Relaxed point defects in SnOSr3 (P63/mmc)

Each is one defect in a periodic cell, named by the atoms that it adds and removes. Nearby atoms may have rearranged, and its site needn't be the most stable one. Unless it was free, the lattice is the bulk crystal's, which may come from another functional.

Sr in place of one O atom (O11Sn12Sr37, charge +3, atomic moments summing to 0.2 μB), relaxed in r2SCAN+rVV10:
60
Lattice="0 0 11.9323 10.8809 6.2821 0 0 12.5642 0" pbc="T T T"
Sn 3.643 6.398 0.009
Sr 9.079 9.468 0.001
Sr 8.93 15.705 0.143
Sr 1.867 3.571 0.433
O 7.244 8.427 1.356
O 10.854 14.716 1.415
O 3.641 2.195 1.457
Sr 7.118 10.472 2.828
Sr 1.905 1.118 2.945
Sr 1.773 7.389 2.892
Sr 5.464 7.432 2.895
Sr 8.975 7.376 2.906
Sr 0.009 10.432 2.933
Sn 3.593 10.543 2.908
Sr 5.423 13.713 2.905
Sn 7.269 4.231 2.964
Sn 10.876 10.548 3.026
Sr 9.132 13.625 3.016
Sr 3.788 4.198 3.147
O 7.216 8.409 4.443
O 0.029 8.403 4.504
O 3.662 14.675 4.544
Sr 8.951 9.666 5.571
Sr 7.18 6.243 5.843
Sr 1.888 9.47 5.829
Sn 0.049 12.559 5.805
Sr 3.732 12.545 5.877
Sn 7.307 12.584 5.944
Sr 9.1 15.768 5.909
Sr 1.927 3.081 5.966
Sn 3.614 6.289 5.984
Sr 0.093 6.457 5.952
Sr 5.451 9.397 5.969
Sr 5.551 15.634 5.984
O 3.611 10.506 7.32
O 7.327 16.747 7.367
Sr 9.557 7.753 8.212
Sr 1.873 11.459 8.82
Sr 5.591 5.226 8.868
Sn 0.012 8.31 8.927
Sr 3.536 8.51 8.91
Sr 5.35 11.526 8.923
Sn 3.962 14.694 8.865
Sn 6.829 8.503 9.011
Sr 9.089 11.486 9.04
Sr 7.291 14.636 8.951
Sr 1.952 5.426 9.14
Sr 9.105 17.352 9.052
Sr 1.041 2.233 9.651
O 3.552 10.557 10.461
O 7.262 16.737 10.509
O 0.144 4.283 10.555
Sn 10.817 6.341 11.786
Sr 7.209 6.354 11.849
Sr 5.38 3.216 11.868
Sr 1.764 9.52 11.893
Sr 5.36 9.485 11.882
Sn 7.247 12.585 11.895
Sr 3.619 12.661 11.873
Sr 10.793 12.711 11.89

Sr in place of one O atom (O11Sn12Sr37, charge +1, atomic moments summing to 0.4 μB), loosely relaxed in r2SCAN+rVV10:
60
Lattice="0 0 11.9323 10.8809 6.2821 0 0 12.5642 0" pbc="T T T"
Sr 9.082 9.448 0.034
Sr 8.985 15.731 0.099
Sn 10.857 6.274 0.151
Sr 1.898 3.552 0.392
O 7.227 8.417 1.365
O 10.866 14.679 1.407
O 3.668 2.192 1.46
Sr 7.05 10.467 2.773
Sr 1.761 7.362 2.915
Sr 5.47 7.43 2.92
Sr 0.018 10.406 2.921
Sn 3.625 10.495 2.92
Sr 1.892 13.652 2.938
Sn 7.242 4.215 2.966
Sn 0.005 4.309 2.976
Sr 9.016 7.375 2.952
Sr 9.139 13.631 3.009
Sr 5.418 13.714 2.958
Sr 3.788 4.185 3.136
O 0.025 8.372 4.519
O 7.21 8.438 4.453
O 3.667 2.12 4.562
Sr 8.888 9.921 5.449
Sn 0.117 12.404 5.618
Sr 7.184 6.248 5.831
Sr 1.898 9.45 5.827
Sr 3.693 12.55 5.888
Sr 9.105 15.785 5.92
Sr 1.875 3.106 5.964
Sn 3.638 6.293 5.985
Sr 0.108 6.448 6.011
Sr 5.458 9.408 5.984
Sn 7.24 12.664 5.952
Sr 5.501 15.67 6.02
O 3.622 10.496 7.34
O 7.31 4.222 7.37
Sr 9.72 7.943 7.709
Sr 1.829 11.47 8.833
Sr 5.578 5.244 8.897
Sr 3.544 8.488 8.924
Sr 5.353 11.533 8.932
Sn 3.851 14.685 8.929
Sr 7.334 14.706 8.935
Sn 0.016 8.373 8.952
Sn 7.001 8.425 9.02
Sr 9.103 11.405 9.02
Sr 9.112 17.616 9.046
Sr 1.893 5.271 9.079
Sr 0.805 2.091 9.785
O 7.274 4.209 10.514
O 3.574 10.537 10.47
O 0.082 4.254 10.639
Sr 5.377 9.436 11.846
Sr 5.411 3.189 11.878
Sr 7.24 6.328 11.902
Sn 3.645 6.377 11.93
Sr 1.782 9.517 11.914
Sr 3.614 12.629 11.918
Sn 7.245 12.591 11.891
Sr 10.798 12.699 11.876

Sr in place of one O atom (O11Sn12Sr37, charge -1, atomic moments summing to 0.5 μB), relaxed in r2SCAN+rVV10:
60
Lattice="0 0 11.9323 10.8809 6.2821 0 0 12.5642 0" pbc="T T T"
Sr 1.83 3.152 0.01
Sr 0.018 6.29 0.003
Sr 9.094 9.436 0.044
Sn 7.225 12.595 0.047
Sn 3.677 6.306 0.06
Sn 0.011 12.528 0.059
O 3.622 2.109 1.41
O 0.007 8.363 1.408
O 7.274 8.387 1.401
Sr 5.481 7.351 2.908
Sr 0.011 10.411 2.934
Sr 1.863 13.622 2.95
Sr 5.389 13.635 2.933
Sr 9.107 13.636 2.948
Sr 3.622 4.127 2.99
Sr 9.002 7.326 2.962
Sr 1.76 7.36 2.984
Sr 7.211 10.413 2.964
Sn 3.61 10.472 2.963
Sn 10.877 10.463 2.998
Sn 7.256 16.738 2.964
O 7.208 8.349 4.489
O 3.685 14.621 4.499
O 10.876 14.723 4.498
Sr 1.948 3.05 5.922
Sr 7.212 6.253 5.922
Sr 8.906 9.337 5.889
Sr 5.396 9.396 5.924
Sr 1.801 9.455 5.935
Sr 3.644 12.542 5.924
Sr 10.874 12.707 5.912
Sr 5.462 15.673 5.949
Sr 9.062 15.715 5.933
Sn 0.011 0.047 5.979
Sn 3.602 6.263 5.966
Sn 7.293 12.552 5.976
O 3.619 10.469 7.368
O 7.255 16.742 7.37
Sr 10.867 10.456 7.633
Sr 5.537 5.221 8.929
Sr 3.666 8.464 8.929
Sr 1.868 11.45 8.939
Sr 5.351 11.519 8.921
Sr 7.221 14.735 8.941
Sr 9.024 17.72 8.92
Sn 7.262 8.376 8.959
Sn 3.646 14.638 8.954
Sn 10.87 14.677 8.953
Sr 2.027 5.347 9.199
Sr 10.846 8.148 9.233
Sr 8.861 11.6 9.231
O 0.016 4.192 10.424
O 7.265 4.194 10.486
O 3.637 10.474 10.487
Sr 5.43 3.175 11.913
Sr 7.278 6.303 11.888
Sr 1.841 9.396 11.919
Sr 5.47 9.43 11.888
Sr 3.628 12.576 11.914
Sr 9.08 15.695 11.904

Sr in place of one Sn atom (O12Sn11Sr37, charge +2), relaxed in r2SCAN+rVV10:
60
Lattice="0 0 11.9323 10.8809 6.2821 0 0 12.5642 0" pbc="T T T"
Sn 0.009 0.1 0.041
Sn 3.55 6.246 0.028
Sn 7.322 12.532 0.019
Sr 9.085 15.816 0
O 7.136 8.315 1.396
O 3.74 14.597 1.402
O 10.879 14.787 1.395
Sr 3.854 4.03 2.983
Sr 0.04 4.195 2.987
Sn 7.26 4.194 2.968
Sr 5.414 7.306 2.966
Sr 8.879 7.255 2.978
Sr 1.805 7.556 2.971
Sr 7.073 10.322 2.982
Sr -0.001 10.506 2.98
Sn 3.616 10.474 2.974
Sr 2.052 13.512 2.969
Sr 5.492 13.591 2.984
Sr 9.094 13.847 2.963
O 3.727 14.595 4.549
O 10.877 14.751 4.544
O 7.137 8.311 4.558
Sn 0.003 0.087 5.921
Sn 3.534 6.222 5.916
Sr 7.166 6.247 5.948
Sn 7.315 12.525 5.942
Sr 5.363 9.354 5.961
Sr 1.784 9.497 5.972
Sr 3.708 12.53 5.964
Sr 5.506 15.629 5.978
Sr 9.079 15.782 5.957
Sr 1.929 3.056 6.107
Sr 8.928 9.355 6.1
Sr 10.858 12.7 6.113
O 7.258 4.189 7.397
O 3.625 10.469 7.398
O 10.877 10.47 7.385
Sr 5.467 5.161 8.943
Sr 8.983 5.252 8.937
Sr 3.568 8.439 8.947
Sn 0.01 8.459 8.943
Sr 5.413 11.443 8.937
Sr 1.892 11.543 8.945
Sn 3.7 14.625 8.944
Sr 1.752 5.196 8.952
Sn 7.192 8.339 8.951
Sr 10.868 8.443 8.952
Sr 9.112 11.479 8.951
Sr 7.314 14.717 8.951
O 7.257 4.19 10.487
O 3.625 10.472 10.485
O 10.878 10.471 10.522
Sr 1.945 3.068 11.793
Sr 8.939 9.365 11.804
Sr 10.875 12.72 11.783
Sr 7.163 6.263 11.921
Sr 5.374 9.358 11.915
Sr 1.787 9.522 11.92
Sr 3.729 12.535 11.916
Sr 5.509 15.642 11.913

Sr in place of one Sn atom (O12Sn11Sr37, charge +4), relaxed in r2SCAN+rVV10:
60
Lattice="0 0 11.9323 10.8809 6.2821 0 0 12.5642 0" pbc="T T T"
Sr 3.716 12.531 0.007
Sr 9.084 15.797 0.003
Sn 0.004 0.104 0.065
Sn 3.527 6.224 0.079
Sn 7.346 12.516 0.067
O 0.004 8.423 1.416
O 7.212 8.351 1.415
O 3.673 14.639 1.416
Sr 10.879 10.467 2.93
Sr 3.848 4.083 2.985
Sr 8.861 7.189 2.97
Sr 5.435 7.326 2.975
Sr 1.833 7.577 2.984
Sr 7.031 10.36 2.97
Sr 0.015 10.474 2.985
Sn 3.624 10.483 2.973
Sr 2.019 13.481 2.977
Sr 5.447 13.613 2.988
Sr 9.063 13.851 2.98
Sn 7.259 16.742 2.974
O 0.001 8.427 4.543
O 7.218 8.356 4.532
O 3.668 14.632 4.542
Sn 0.001 0.103 5.893
Sn 3.544 6.234 5.896
Sn 7.342 12.517 5.892
Sr 7.181 6.259 5.964
Sr 5.379 9.371 5.961
Sr 1.787 9.5 5.982
Sr 3.699 12.534 5.957
Sr 5.497 15.639 5.977
Sr 9.079 15.776 5.965
Sr 1.934 3.071 6.129
Sr 8.934 9.349 6.139
Sr 10.874 12.705 6.132
O -0.001 4.189 7.389
O 7.258 4.19 7.397
O 3.631 10.474 7.397
Sr 1.755 5.201 8.946
Sr 5.47 5.155 8.944
Sr 8.985 5.244 8.945
Sn 7.181 8.33 8.949
Sr 3.572 8.442 8.944
Sr 10.879 8.432 8.936
Sn 0.013 8.477 8.943
Sr 5.407 11.441 8.944
Sr 9.113 11.486 8.939
Sn 3.722 14.616 8.944
Sr 1.901 11.535 8.954
Sr 7.317 14.725 8.952
O 7.256 4.188 10.496
O 3.629 10.47 10.497
O 10.877 10.467 10.501
Sr 1.948 3.051 11.74
Sr 8.929 9.344 11.732
Sr 10.87 12.725 11.739
Sr 7.168 6.261 11.92
Sr 5.378 9.36 11.924
Sr 1.792 9.501 11.92
Sr 5.497 15.647 11.915

Sr in place of one Sn atom (O12Sn11Sr37, charge -2), loosely relaxed in r2SCAN+rVV10:
60
Lattice="0 0 11.9323 10.8809 6.2821 0 0 12.5642 0" pbc="T T T"
O 7.159 8.325 1.403
O 3.727 14.588 1.383
O 10.868 14.774 1.38
Sr 2.011 13.517 2.95
Sr 9.079 13.812 2.946
Sr 3.818 4.063 2.959
Sn 7.247 4.185 2.953
Sr 5.441 7.317 2.951
Sr 8.918 7.28 2.995
Sr 1.8 7.528 2.955
Sr 7.149 10.358 3.007
Sn 3.616 10.463 2.95
Sr 5.456 13.588 2.957
Sr 10.869 16.767 2.96
Sr 0.086 4.244 3.143
O 3.683 14.618 4.532
O 10.867 14.721 4.53
O 7.134 8.312 4.573
Sr 7.153 6.247 5.949
Sn 3.583 6.254 5.982
Sr 5.361 9.354 5.957
Sr 1.776 9.467 5.96
Sr 3.695 12.532 5.954
Sn 0.024 12.574 5.985
Sn 7.264 12.579 5.993
Sr 5.473 15.648 5.966
Sr 9.071 15.772 5.954
Sr 1.908 3.063 6.129
Sr 8.934 9.354 6.124
Sr 10.857 12.66 6.108
O 7.242 4.188 7.379
O 3.614 10.46 7.377
O 10.871 10.463 7.413
Sr 5.47 5.195 8.934
Sr 9.004 5.239 8.938
Sn 0.014 8.41 8.938
Sr 3.599 8.428 8.93
Sr 1.86 11.515 8.917
Sr 5.407 11.46 8.944
Sn 3.661 14.65 8.947
Sr 7.275 14.709 8.916
Sr 1.765 5.21 8.983
Sn 7.248 8.369 8.979
Sr 10.848 8.436 8.981
Sr 9.096 11.466 8.979
O 0.015 4.199 10.52
O 7.264 4.203 10.481
O 3.634 10.472 10.48
Sr 1.904 3.1 11.844
Sr 0.002 6.379 11.845
Sn 3.641 6.29 11.88
Sr 7.217 6.283 11.913
Sr 5.416 9.385 11.904
Sr 9.032 9.418 11.927
Sr 1.796 9.485 11.893
Sr 3.684 12.547 11.881
Sn 0.014 12.566 11.879
Sn 7.249 12.58 11.87
Sr 5.491 15.659 11.886
Sr 9.082 15.768 11.887

Sr in place of one Sn atom (O12Sn11Sr37, charge -4), relaxed in r2SCAN+rVV10:
60
Lattice="0 0 11.9323 10.8809 6.2821 0 0 12.5642 0" pbc="T T T"
O 7.153 8.32 1.406
O 3.723 14.597 1.381
O 10.875 14.774 1.377
Sr 1.967 13.556 2.941
Sr 9.093 13.776 2.938
Sr 3.77 4.063 2.988
Sr 0.006 4.191 2.981
Sr 5.408 7.307 2.954
Sr 8.889 7.259 3.013
Sr 1.769 7.507 2.978
Sr 7.115 10.357 3.02
Sr -0.001 10.486 2.986
Sn 3.626 10.477 2.977
Sr 5.452 13.609 2.982
Sn 7.259 16.745 2.979
O 7.14 8.312 4.589
O 3.731 14.598 4.557
O 10.88 14.782 4.554
Sr 7.156 6.248 5.968
Sn 3.595 6.261 5.996
Sr 5.367 9.351 5.977
Sr 1.778 9.478 5.976
Sr 3.691 12.534 5.967
Sn 0.012 12.56 6.012
Sn 7.253 12.573 6.011
Sr 10.867 12.64 6.038
Sr 5.477 15.643 5.979
Sr 9.079 15.771 5.966
Sr 1.883 3.077 6.059
Sr 8.964 9.362 6.087
O 3.61 10.455 7.388
O 10.863 10.454 7.377
O 7.236 16.74 7.388
Sr 1.78 5.223 8.924
Sr 5.479 5.194 8.946
Sr 9.016 5.245 8.943
Sr 3.608 8.43 8.947
Sr 1.865 11.511 8.934
Sr 5.423 11.472 8.943
Sn 3.646 14.641 8.936
Sr 7.281 14.707 8.938
Sn 10.878 14.677 8.932
Sn 7.239 8.367 8.966
Sr 10.867 8.435 8.96
Sr 9.116 11.476 8.954
O 0.024 4.202 10.507
O 7.269 4.203 10.502
O 3.645 10.479 10.501
Sr 1.924 3.103 11.796
Sr 0.018 6.396 11.797
Sn 0.012 0.007 11.88
Sn 3.636 6.285 11.873
Sr 7.205 6.285 11.92
Sr 5.419 9.382 11.912
Sr 9.036 9.405 11.906
Sr 1.81 9.5 11.922
Sr 3.703 12.549 11.902
Sn 7.258 12.57 11.877
Sr 5.509 15.662 11.921
Sr 9.094 15.789 11.905

Sr in place of one Sn atom (O12Sn11Sr37, charge +3, atomic moments summing to 0.3 μB), relaxed in r2SCAN+rVV10:
60
Lattice="0 0 11.9323 10.8809 6.2821 0 0 12.5642 0" pbc="T T T"
Sr 3.729 12.527 0.006
Sn 7.338 12.521 0.049
Sr 9.082 15.811 0.005
Sn 0.006 0.117 0.063
Sn 3.524 6.219 0.067
O 7.156 8.323 1.402
O 0.001 8.494 1.401
O 3.694 14.627 1.412
Sr 0.109 4.122 2.911
Sr 3.866 4.066 2.99
Sr 8.854 7.239 2.975
Sr 5.408 7.336 2.977
Sr 1.785 7.576 2.984
Sr 7.101 10.343 2.98
Sn 3.633 10.481 2.974
Sr 2.045 13.477 2.978
Sr 5.479 13.599 2.985
Sr 9.113 13.813 2.97
Sn 7.259 16.737 2.975
Sr 10.875 16.785 2.989
O 3.692 14.615 4.547
O 7.149 8.317 4.554
O 10.875 14.764 4.553
Sn 0.001 0.098 5.91
Sn 3.536 6.226 5.906
Sn 7.332 12.52 5.914
Sr 7.165 6.251 5.96
Sr 5.369 9.361 5.958
Sr 1.776 9.51 5.982
Sr 3.708 12.524 5.956
Sr 5.503 15.633 5.979
Sr 9.073 15.781 5.96
Sr 1.943 3.055 6.14
Sr 8.933 9.352 6.087
Sr 10.874 12.696 6.084
O 7.252 4.187 7.403
O 3.626 10.474 7.402
O 10.876 10.473 7.377
Sr 1.734 5.22 8.943
Sr 5.463 5.159 8.944
Sr 8.98 5.245 8.941
Sn 7.184 8.336 8.95
Sr 3.571 8.444 8.95
Sr 10.846 8.441 8.936
Sn 0.01 8.468 8.943
Sr 5.408 11.438 8.943
Sr 9.113 11.487 8.937
Sn 3.72 14.616 8.942
Sr 1.896 11.545 8.951
Sr 7.316 14.721 8.956
O 7.25 4.19 10.492
O 3.625 10.475 10.491
O 10.873 10.469 10.509
Sr 1.966 3.046 11.721
Sr 8.928 9.351 11.773
Sr 10.867 12.726 11.781
Sr 7.161 6.263 11.924
Sr 5.374 9.364 11.929
Sr 1.789 9.518 11.923
Sr 5.511 15.644 11.926
